Relaxed crystal structures

CsHSe (R3m), relaxed in r2SCAN+rVV10:
{"group": "R3m", "cell": {"a": 5.72, "c": 10.18}, "sites": [["Cs", "3a", 0, 0, 0], ["H", "3a", 0, 0, 0.3559], ["Se", "3a", 0, 0, 0.5004]]}

CsRbSe (P41), relaxed in r2SCAN+rVV10:
{"group": "P4_1", "cell": {"a": 6.788, "c": 11.419}, "sites": [["Se", "4a", 0.4061, 1.0598, 0], ["Cs", "4a", 0.8876, 0.2253, -0.0422], ["Rb", "4a", 0.2555, 0.5883, 1.0244]]}

CsRbSe (I4/m), relaxed in r2SCAN+rVV10:
{"group": "I4/m", "cell": {"a": 13.819, "c": 5.469}, "sites": [["Cs", "8h", 0.1783, 0.0946, 0], ["Se", "8h", 0.0985, 0.2495, 0.5], ["Rb", "8h", 0.1507, 0.3753, 0]]}

CsRbSe (P4/mmm), relaxed in r2SCAN+rVV10:
{"group": "P4/mmm", "cell": {"a": 5.769, "c": 16.347}, "sites": [["Rb", "4i", 0, 0.5, 0.1195], ["Cs", "4i", 0, 0.5, 0.3694], ["Se", "1a", 0, 0, 0], ["Se", "1b", 0, 0, 0.5], ["Se", "2h", 0.5, 0.5, 0.2374]]}
